Relaxed structures: Pmn21 Cu3PSe4(110) on F-43m InSb(100)

2 cells of Cu3PSe4(110) on 6 of InSb(100), with [001] along [001]; the film is strained by +2.7% and −3.2% in the plane and +0.6% along its normal. The learned potential PET-MAD placed the film on the substrate, for up to three pairs of terminations. DFT then relaxed up to 6 Å on each side of the interface, with the rest of the substrate held and the rest of the film rigid, and the same atoms of each slab alone.

The strained slab of Pmn21 Cu3PSe4(110) alone (60 Cu, 20 P and 80 Se atoms), relaxed in r2SCAN+rVV10:
160
Lattice="4.6157 4.6157 0 -13.847 13.847 0 0 0 38.4" pbc="T T F"
Se 1.502 6.896 7.037
Se -5.421 13.82 7.037
Se -2.548 6.317 7.553
Se -9.472 13.241 7.553
Cu -0.307 5.631 7.809
Cu -7.23 12.555 7.809
Cu -3.647 4.327 8.043
Cu -10.571 11.25 8.043
Se 3.898 4.552 8.246
Se -3.026 11.476 8.245
Se 0.092 3.43 8.423
Se -6.831 10.353 8.423
P -1.647 1.908 8.683
P -8.571 8.831 8.683
Cu 2.291 3.192 9.197
Cu -4.632 10.116 9.197
Se -0.815 8.894 9.526
Se -7.739 15.818 9.526
P -2.343 7.195 9.59
P -9.266 14.118 9.59
Cu -6.2 6.46 10.064
Se -4.389 8.014 10.105
Cu -13.123 13.383 10.064
Se -11.313 14.938 10.105
Cu 0.318 4.713 10.455
Cu -6.605 11.636 10.455
Se 1.947 6.457 10.738
Se -4.977 13.381 10.738
Cu -3.653 4.02 11.118
Se -1.848 5.622 11.139
Cu -10.576 10.943 11.118
Se -8.771 12.546 11.139
Cu -4.256 9.199 12.164
Se -2.555 10.861 12.193
Cu -11.179 16.122 12.164
Se -9.478 17.784 12.193
Cu -1.075 1.496 12.489
Se 0.529 3.256 12.501
Cu -7.998 8.42 12.489
Se -6.395 10.179 12.501
Cu -1.771 6.82 13.222
Cu -8.695 13.743 13.222
Se -0.064 8.497 13.351
Se -6.988 15.421 13.351
P -5.603 5.898 13.761
Se -3.981 7.508 13.81
P -12.526 12.821 13.761
Se -10.905 14.431 13.81
P 0.63 4.282 14.538
Se 2.234 5.904 14.48
P -6.294 11.206 14.538
Se -4.689 12.828 14.48
Se -1.395 5.193 14.947
Se -8.319 12.117 14.947
Cu -3.059 3.49 15.081
Cu -9.983 10.414 15.081
Cu -3.764 8.801 15.799
Se -2.013 10.416 15.796
Cu -10.688 15.724 15.799
Se -8.936 17.339 15.796
Cu -0.725 1.025 16.187
Se 0.978 2.751 16.152
Cu -7.648 7.949 16.187
Se -5.945 9.674 16.152
Cu -1.268 6.186 17.15
Se 0.46 7.875 17.189
Cu -8.192 13.11 17.15
Se -6.463 14.798 17.189
Cu -5.018 5.44 17.531
Se -3.415 7.199 17.544
Cu -11.942 12.363 17.531
Se -10.339 14.123 17.544
Cu 1.208 3.84 18.265
Cu -5.715 10.764 18.265
Se 2.915 5.518 18.393
Se -4.008 12.441 18.393
P -2.623 2.918 18.803
P -9.546 9.841 18.803
Se -1.002 4.528 18.853
Se -7.925 11.452 18.853
Se -1.71 9.848 19.523
Se -8.633 16.772 19.523
P -3.314 8.226 19.581
P -10.237 15.149 19.581
Se 1.584 2.213 19.99
Se -5.339 9.137 19.99
Cu -0.08 0.51 20.124
Cu -7.003 7.434 20.124
Cu -0.785 5.821 20.842
Se 0.967 7.436 20.838
Cu -7.708 12.745 20.842
Se -5.956 14.36 20.838
Cu -4.669 4.969 21.229
Se -2.966 6.694 21.195
Cu -11.592 11.893 21.229
Se -9.889 13.618 21.195
Cu 1.711 3.207 22.193
Se 3.44 4.895 22.232
Cu -5.212 10.13 22.193
Se -3.483 11.819 22.232
Cu -2.039 2.46 22.574
Se -0.435 4.22 22.587
Cu -8.962 9.384 22.574
Se -7.359 11.143 22.587
Cu -2.735 7.784 23.308
Cu -9.659 14.707 23.308
Se -1.028 9.461 23.436
Se -7.952 16.385 23.436
P -6.567 6.862 23.846
P -13.49 13.785 23.846
Se -4.945 8.472 23.895
Se -11.869 15.396 23.895
P -0.334 5.246 24.623
Se 1.27 6.869 24.565
P -7.258 12.17 24.623
Se -5.653 13.792 24.565
Se -2.359 6.157 25.032
Se -9.283 13.081 25.032
Cu -4.023 4.454 25.166
Cu -10.947 11.378 25.166
Cu 2.195 2.841 25.885
Se 3.947 4.456 25.881
Cu -4.728 9.765 25.885
Se -2.977 11.38 25.881
Cu -1.635 1.997 26.22
Se 0.014 3.715 26.238
Cu -8.558 8.921 26.22
Se -6.909 10.638 26.238
Cu -2.231 7.221 27.276
Se -0.602 9.009 27.252
Cu -9.155 14.144 27.276
Se -7.525 15.932 27.252
Se -4.401 8.212 27.678
Se -11.324 15.136 27.678
Cu -6.136 6.553 27.934
Cu -13.059 13.476 27.934
Se 1.78 6.477 28.269
Se -5.143 13.4 28.269
Cu 0.225 4.675 28.365
Cu -6.698 11.598 28.365
P -3.654 3.898 28.806
P -10.577 10.821 28.806
Se -1.965 5.431 28.861
Se -8.889 12.355 28.861
Cu -0.736 1.619 29.19
Cu -7.659 8.542 29.19
P -4.329 9.248 29.723
P -11.253 16.172 29.723
Se -2.807 10.964 29.99
Se -9.73 17.887 29.99
Se 0.613 3.222 30.177
Se -6.311 10.146 30.177
Cu -1.93 7.246 30.321
Cu -8.853 14.17 30.321
Cu -5.194 5.921 30.546
Cu -12.118 12.844 30.546
Se 0.086 8.296 30.838
Se -6.837 15.219 30.838
Se -3.971 7.76 31.346
Se -10.894 14.683 31.346

The interface (60 Cu, 42 In, 20 P, 42 Sb and 80 Se atoms), relaxed in r2SCAN+rVV10:
244
Lattice="4.6157 4.6157 0 -13.847 13.847 0 0 0 61.44" pbc="T T F"
Sb 0.006 2.305 6.773
Sb -4.61 6.92 6.773
Sb -9.226 11.536 6.773
In 0.005 0.554 8.88
In 0.006 4.045 8.884
In -4.611 5.17 8.88
In -4.609 8.661 8.884
In -9.227 9.786 8.88
In -9.225 13.276 8.884
Sb -2.301 4.619 10.409
Sb 2.311 4.62 10.41
Sb -6.917 9.235 10.409
Sb -2.305 9.236 10.41
Sb -11.532 13.85 10.409
Sb -6.92 13.851 10.41
In -2.288 6.929 12.069
In 2.287 6.929 12.067
In -6.903 11.545 12.069
In -2.329 11.545 12.067
In -11.519 16.161 12.069
In -6.944 16.16 12.067
Sb 0 2.308 13.691
Sb -4.616 6.923 13.691
Sb 0 6.923 13.691
Sb -9.231 11.539 13.691
Sb -4.616 11.539 13.691
Sb -9.231 16.155 13.691
In 0 0 15.323
In -4.616 4.616 15.323
In 0 4.616 15.323
In -9.231 9.231 15.323
In -4.616 9.231 15.323
In -9.231 13.847 15.323
Sb -2.308 4.616 16.955
Sb 2.308 4.616 16.955
Sb -6.923 9.231 16.955
Sb -2.308 9.231 16.955
Sb -11.539 13.847 16.955
Sb -6.923 13.847 16.955
In -2.308 2.308 18.586
In 2.308 2.308 18.586
In -6.923 6.923 18.586
In -2.308 6.923 18.586
In -11.539 11.539 18.586
In -6.924 11.539 18.586
Sb 0 2.308 20.218
Sb -4.616 6.923 20.218
Sb 0 6.923 20.218
Sb -9.231 11.539 20.218
Sb -4.616 11.539 20.218
Sb -9.231 16.155 20.218
In 0 0 21.85
In -4.616 4.616 21.85
In 0 4.616 21.85
In -9.231 9.231 21.85
In -4.616 9.231 21.85
In -9.231 13.847 21.85
Sb -2.308 4.616 23.482
Sb 2.308 4.616 23.482
Sb -6.923 9.231 23.482
Sb -2.308 9.231 23.482
Sb -11.539 13.847 23.482
Sb -6.923 13.847 23.482
In 2.133 6.915 25.035
In -2.384 6.912 25.138
In -11.385 11.522 25.074
In -6.874 11.578 25.148
In -11.418 16.163 25.09
In -6.735 6.903 25.151
Sb -0.089 2.33 26.494
Sb -9.081 16.268 26.671
Sb -0.078 6.928 26.792
Sb -4.546 11.404 26.823
Sb -9.177 11.621 26.823
Sb -4.561 6.915 26.942
Sb -1.021 4.541 28.079
In -9.938 14.044 28.135
In 4.137 4.735 28.217
In -8.5 9.192 28.175
In -0.371 9.226 28.646
In -3.343 8.771 28.957
In 1.662 3.738 29.14
Sb -6.024 10.334 29.079
Sb -12.103 14.144 29.887
Cu -0.284 5.104 30.542
Se 1.512 6.771 30.469
Se -5.404 14.116 30.451
Cu -6.788 12.179 30.657
Se -2.467 6.189 30.822
Cu -3.934 4.346 30.941
Cu -10.923 11.836 30.877
Se -8.934 13.15 30.853
Cu -4.605 9.751 31.212
Cu 2.053 2.402 31.385
Se -2.982 11.582 31.509
Se 3.695 4.31 31.978
P -8.482 8.92 32.093
P -1.724 1.748 32.174
Se -0.025 3.358 32.196
Se -6.718 10.368 32.323
P -2.291 7.245 32.837
Se -0.73 8.931 32.818
Se -7.549 15.806 32.821
P -9.129 14.175 32.877
Se -4.306 8.234 33.153
Cu -6.047 6.562 33.303
Se -11.213 15.024 33.367
Cu -12.864 13.338 33.475
Cu 0.18 4.817 34.1
Se -4.916 13.455 34.125
Se 1.888 6.481 34.2
Cu -6.626 11.841 34.172
Cu -3.686 4.037 34.504
Se -1.976 5.727 34.484
Se -8.811 12.644 34.502
Cu -10.545 10.984 34.554
Cu -4.187 9.149 35.421
Se -2.454 10.855 35.475
Cu -11.113 16.108 35.513
Se -9.399 17.784 35.538
Cu -1.029 1.493 35.864
Se 0.574 3.253 35.877
Cu -7.952 8.417 35.864
Se -6.349 10.176 35.877
Cu -1.725 6.817 36.598
Cu -8.649 13.74 36.598
Se -0.018 8.494 36.726
Se -6.942 15.418 36.726
P -5.557 5.895 37.136
P -12.48 12.818 37.136
Se -3.935 7.505 37.185
Se -10.859 14.428 37.185
P 0.676 4.279 37.913
Se 2.28 5.901 37.855
P -6.248 11.203 37.913
Se -4.643 12.825 37.855
Se -1.349 5.19 38.322
Se -8.273 12.114 38.322
Cu -3.014 3.487 38.456
Cu -9.937 10.411 38.456
Cu -3.719 8.798 39.175
Se -1.967 10.413 39.171
Cu -10.642 15.721 39.175
Se -8.89 17.336 39.171
Se 1.024 2.748 39.528
Se -5.899 9.671 39.528
Cu -0.679 1.022 39.562
Cu -7.602 7.946 39.562
Cu -1.222 6.183 40.526
Cu -8.146 13.107 40.526
Se 0.506 7.872 40.564
Se -6.417 14.795 40.564
Cu -4.972 5.437 40.907
Se -3.369 7.197 40.919
Cu -11.896 12.36 40.907
Se -10.293 14.12 40.919
Cu 1.254 3.837 41.64
Cu -5.669 10.761 41.64
Se 2.961 5.515 41.769
Se -3.962 12.438 41.769
P -2.577 2.915 42.179
Se -0.956 4.525 42.228
P -9.501 9.838 42.179
Se -7.879 11.449 42.228
Se -1.664 9.845 42.898
Se -8.587 16.769 42.898
P -3.268 8.223 42.956
P -10.191 15.146 42.956
Se 1.63 2.211 43.365
Se -5.293 9.134 43.365
Cu -0.034 0.507 43.499
Cu -6.957 7.431 43.499
Cu -0.739 5.818 44.217
Se 1.013 7.433 44.214
Cu -7.662 12.742 44.217
Se -5.91 14.357 44.214
Cu -4.623 4.966 44.605
Se -2.92 6.691 44.57
Cu -11.546 11.89 44.605
Se -9.843 13.615 44.57
Cu 1.757 3.204 45.569
Se 3.486 4.892 45.607
Cu -5.166 10.127 45.569
Se -3.438 11.816 45.607
Cu -1.993 2.457 45.949
Cu -8.916 9.381 45.949
Se -0.39 4.217 45.962
Se -7.313 11.14 45.962
Cu -2.689 7.781 46.683
Cu -9.613 14.704 46.683
Se -0.982 9.458 46.812
Se -7.906 16.382 46.812
P -6.521 6.859 47.222
P -13.444 13.782 47.222
Se -4.899 8.469 47.271
Se -11.823 15.393 47.271
Se 1.316 6.866 47.941
Se -5.607 13.789 47.941
P -0.288 5.243 47.999
P -7.212 12.167 47.999
Se -2.313 6.154 48.408
Se -9.237 13.078 48.408
Cu -3.978 4.451 48.542
Cu -10.901 11.375 48.542
Cu 2.241 2.838 49.26
Se 3.993 4.453 49.257
Cu -4.683 9.762 49.26
Se -2.931 11.377 49.257
Cu -1.589 1.994 49.595
Se 0.06 3.712 49.613
Cu -8.512 8.918 49.595
Se -6.864 10.635 49.613
Se -0.556 9.006 50.628
Se -7.479 15.929 50.628
Cu -2.185 7.218 50.651
Cu -9.109 14.141 50.651
Se -4.355 8.209 51.053
Se -11.278 15.133 51.053
Cu -6.09 6.55 51.31
Cu -13.013 13.473 51.31
Se 1.826 6.474 51.644
Se -5.097 13.398 51.644
Cu 0.271 4.672 51.74
Cu -6.652 11.595 51.74
P -3.608 3.895 52.181
Se -1.92 5.428 52.237
P -10.531 10.818 52.181
Se -8.843 12.352 52.237
Cu -0.69 1.616 52.565
Cu -7.613 8.539 52.565
P -4.283 9.245 53.098
P -11.207 16.169 53.098
Se -2.761 10.961 53.366
Se -9.684 17.884 53.366
Se 0.659 3.219 53.553
Se -6.265 10.143 53.553
Cu -1.884 7.243 53.696
Cu -8.807 14.167 53.696
Cu -5.148 5.918 53.921
Cu -12.072 12.841 53.921
Se 0.132 8.293 54.214
Se -6.791 15.216 54.214
Se -3.925 7.757 54.721
Se -10.848 14.68 54.721
